Relaxed structures: Pm-3m LuPd(110) on C2/m Lu2Si2O7(010)

6 cells of LuPd(110) on 3 of Lu2Si2O7(010), with [1-10] along [001]; the film is strained by −1.5% and −4.2% in the plane and +3.2% along its normal. The learned potential PET-MAD placed the film on the substrate, for up to three pairs of terminations. DFT then relaxed up to 6 Å on each side of the interface, with the rest of the substrate held and the rest of the film rigid, and the same atoms of each slab alone.

The interface (60 Lu, 105 O, 30 Pd and 30 Si atoms), relaxed in r2SCAN+rVV10:
225
Lattice="4.6994 0 0 0.4733 19.6547 0 0 0 46.08" pbc="T T F"
O 0.819 1.763 6.559
Lu 3.992 3.27 6.553
O 2.48 4.79 6.558
O 4.11 8.315 6.559
Lu 2.583 9.822 6.553
O 1.071 11.341 6.558
O 2.701 14.867 6.559
Lu 1.174 16.373 6.553
O 4.362 17.893 6.558
O 2.35 -0.002 7.942
Si 1.604 1.431 7.919
Si 1.688 5.116 7.917
O 0.942 6.55 7.942
Si 0.195 7.983 7.919
Si 4.979 11.668 7.917
O 4.232 13.101 7.942
Si 3.486 14.534 7.919
Si 3.571 18.219 7.917
O 2.877 2.465 8.085
O 0.416 4.083 8.08
O 1.468 9.016 8.085
O 3.707 10.634 8.08
O 4.759 15.568 8.085
O 2.298 17.186 8.08
O 0.687 1.53 9.286
O 2.605 5.016 9.286
O 3.977 8.082 9.286
O 1.196 11.568 9.286
O 2.568 14.633 9.286
O 4.487 18.119 9.286
Lu 3.998 3.276 9.767
Lu 2.589 9.828 9.767
Lu 1.181 16.379 9.767
Lu 4.698 0 10.674
Lu 3.289 6.551 10.674
Lu 1.88 13.103 10.674
O 3.292 1.712 11.092
O 4.698 4.839 11.092
O 1.883 8.264 11.092
O 3.289 11.391 11.092
O 0.475 14.816 11.092
O 1.88 17.942 11.092
O 1.165 0.741 12.426
Si 2.373 1.823 12.426
O 1.645 3.276 12.426
Si 0.917 4.728 12.426
O 2.125 5.811 12.426
O 4.456 7.292 12.426
Si 0.964 8.375 12.426
O 0.237 9.827 12.426
Si 4.208 11.28 12.426
O 0.716 12.362 12.426
O 3.047 13.844 12.426
Si 4.255 14.927 12.426
O 3.527 16.379 12.426
Si 2.8 17.831 12.426
O 4.007 18.914 12.426
O 3.3 1.722 13.766
O 4.69 4.83 13.766
O 1.892 8.273 13.766
O 3.281 11.382 13.766
O 0.483 14.825 13.766
O 1.872 17.933 13.766
Lu 0 0 14.11
Lu 3.291 6.552 14.11
Lu 1.882 13.103 14.11
Lu 3.995 3.276 15.11
Lu 2.586 9.827 15.11
Lu 1.178 16.379 15.11
O 0.695 1.554 15.455
O 2.596 4.997 15.455
O 3.985 8.106 15.455
O 1.187 11.549 15.455
O 2.577 14.657 15.455
O 4.478 18.1 15.455
O 2.35 0 16.794
Si 1.622 1.452 16.794
O 2.829 2.535 16.794
O 0.461 4.017 16.794
Si 1.669 5.099 16.794
O 0.941 6.552 16.794
Si 0.213 8.004 16.794
O 1.421 9.086 16.794
O 3.752 10.568 16.794
Si 4.959 11.651 16.794
O 4.232 13.103 16.794
Si 3.504 14.555 16.794
O 4.712 15.638 16.794
O 2.343 17.12 16.794
Si 3.551 18.203 16.794
O 0.695 1.554 18.133
O 2.596 4.997 18.133
O 3.985 8.106 18.133
O 1.187 11.549 18.133
O 2.577 14.657 18.133
O 4.478 18.1 18.133
Lu 3.995 3.276 18.478
Lu 2.586 9.827 18.478
Lu 1.178 16.379 18.478
Lu 0 0 19.478
Lu 3.291 6.552 19.478
Lu 1.882 13.103 19.478
O 3.3 1.722 19.823
O 4.69 4.83 19.823
O 1.892 8.273 19.823
O 3.281 11.382 19.823
O 0.483 14.825 19.823
O 1.872 17.933 19.823
O 1.165 0.741 21.162
Si 2.373 1.823 21.162
O 1.645 3.276 21.162
Si 0.917 4.728 21.162
O 2.125 5.811 21.162
O 4.456 7.292 21.162
Si 0.964 8.375 21.162
O 0.237 9.827 21.162
Si 4.208 11.28 21.162
O 0.716 12.362 21.162
O 3.047 13.844 21.162
Si 4.255 14.927 21.162
O 3.527 16.379 21.162
Si 2.8 17.831 21.162
O 4.007 18.914 21.162
O 3.28 1.676 22.496
O 4.652 4.804 22.473
O 1.879 8.259 22.488
O 3.27 11.417 22.49
O 0.507 14.84 22.497
O 1.888 17.959 22.496
Lu 0.007 0.015 22.854
Lu 3.314 6.559 22.871
Lu 1.88 13.12 22.885
Lu 3.89 3.26 23.797
Lu 2.495 9.863 23.77
Lu 1.271 16.406 23.82
O 2.462 4.947 24.048
O 3.846 8.254 24.199
O 0.599 1.518 24.255
O 1.183 11.586 24.315
O 2.664 14.652 24.274
O 4.64 18.2 24.348
O 0.668 6.544 25.043
Si 1.479 5.167 25.34
O 1.422 9.005 25.441
O 2.477 17.186 25.424
O 2.685 2.564 25.487
O 0.271 4.081 25.451
Si 4.842 8.013 25.46
O 3.616 10.654 25.461
O 4.92 15.617 25.496
Si 1.504 1.449 25.613
Si 4.9 11.629 25.626
Si 3.661 14.591 25.573
Si 3.644 18.305 25.635
O 2.349 0.046 25.66
O 4.327 13.131 25.653
O 2.319 5.224 26.693
O 0.582 1.692 26.93
Lu 3.578 3.652 27.021
O 4.184 8.186 26.951
O 2.96 14.879 27.02
Lu 2.536 9.769 27.058
O 0.848 11.234 27.084
Lu 1.435 16.449 27.076
O 4.41 17.962 27.053
Lu 0.48 1.583 28.999
Lu 3.846 14.649 29.012
Lu 4.716 7.906 29.082
Lu 4.219 17.942 29.233
Lu 4.942 11.247 29.263
Pd 2.782 3.106 29.757
Pd 2.596 6.27 29.795
Pd 2.452 9.497 29.756
Pd 1.724 16.168 29.805
Lu 0.374 4.681 29.88
Pd 2.508 12.57 29.883
Pd 1.907 19.021 29.928
Pd 4.789 9.478 31.809
Lu 2.317 1.266 31.855
Lu 2.399 7.858 31.977
Pd 4.749 12.714 31.974
Lu 2.314 14.363 31.988
Pd 4.622 15.956 31.992
Pd 0.079 2.907 32.057
Pd 4.789 6.296 32.092
Lu 2.456 11.074 32.08
Lu 2.452 17.607 32.134
Lu 2.486 4.572 32.156
Pd 4.894 19.263 32.154
Lu 4.555 1.275 34.486
Pd 2.244 2.913 34.486
Lu 4.634 4.551 34.486
Pd 2.323 6.189 34.486
Lu 4.712 7.827 34.486
Pd 2.402 9.464 34.486
Lu 4.791 11.102 34.486
Pd 2.481 12.74 34.486
Lu 4.87 14.378 34.486
Pd 2.56 16.016 34.486
Lu 4.949 17.654 34.486
Pd 2.639 19.292 34.486
Lu 2.196 1.275 36.902
Lu 2.275 4.551 36.902
Lu 2.354 7.826 36.902
Lu 2.433 11.102 36.902
Lu 2.511 14.378 36.902
Lu 2.59 17.654 36.902
Pd 4.585 2.914 37.074
Pd 4.664 6.19 37.074
Pd 4.743 9.466 37.074
Pd 4.822 12.742 37.074
Pd 4.901 16.018 37.074
Pd 4.98 19.293 37.074
Pd 2.223 2.919 39.192
Pd 2.302 6.195 39.192
Pd 2.381 9.47 39.192
Pd 2.46 12.746 39.192
Pd 2.539 16.022 39.192
Pd 2.618 19.298 39.192
Lu 4.539 1.282 39.494
Lu 4.618 4.558 39.494
Lu 4.697 7.834 39.494
Lu 4.776 11.109 39.494
Lu 4.854 14.385 39.494
Lu 4.933 17.661 39.494

The strained slab of Pm-3m LuPd(110) alone (30 Lu and 30 Pd atoms), relaxed in r2SCAN+rVV10:
60
Lattice="4.6994 0 0 0.4733 19.6547 0 0 0 23.04" pbc="T T F"
Lu 4.517 1.44 6.561
Lu 4.596 4.716 6.561
Lu 4.675 7.992 6.561
Lu 4.754 11.268 6.561
Lu 4.833 14.544 6.561
Lu 4.912 17.819 6.561
Pd 2.206 3.078 6.84
Pd 2.285 6.354 6.84
Pd 2.364 9.63 6.84
Pd 2.443 12.906 6.84
Pd 2.522 16.181 6.84
Pd 2.601 19.457 6.84
Pd 4.558 3.077 8.958
Pd 4.637 6.353 8.958
Pd 4.716 9.629 8.958
Pd 4.795 12.905 8.958
Pd 4.874 16.181 8.959
Pd 4.953 19.456 8.958
Lu 2.17 1.439 9.087
Lu 2.249 4.715 9.087
Lu 2.328 7.991 9.087
Lu 2.407 11.267 9.087
Lu 2.486 14.542 9.087
Lu 2.565 17.818 9.087
Lu 4.524 1.438 11.519
Pd 2.214 3.076 11.519
Lu 4.603 4.714 11.519
Pd 2.293 6.352 11.519
Lu 4.682 7.99 11.519
Pd 2.372 9.628 11.519
Lu 4.761 11.266 11.519
Pd 2.451 12.903 11.519
Lu 4.84 14.541 11.519
Pd 2.53 16.179 11.519
Lu 4.919 17.817 11.519
Pd 2.609 19.455 11.519
Lu 2.166 1.438 13.935
Lu 2.244 4.714 13.935
Lu 2.323 7.99 13.935
Lu 2.402 11.265 13.935
Lu 2.481 14.541 13.935
Lu 2.56 17.817 13.935
Pd 4.555 3.078 14.107
Pd 4.634 6.353 14.107
Pd 4.713 9.629 14.107
Pd 4.792 12.905 14.107
Pd 4.871 16.181 14.107
Pd 4.95 19.457 14.107
Pd 2.193 3.082 16.226
Pd 2.272 6.358 16.226
Pd 2.351 9.634 16.226
Pd 2.43 12.909 16.226
Pd 2.509 16.185 16.226
Pd 2.587 19.461 16.226
Lu 4.509 1.445 16.527
Lu 4.588 4.721 16.527
Lu 4.666 7.997 16.527
Lu 4.745 11.273 16.527
Lu 4.824 14.548 16.527
Lu 4.903 17.824 16.527
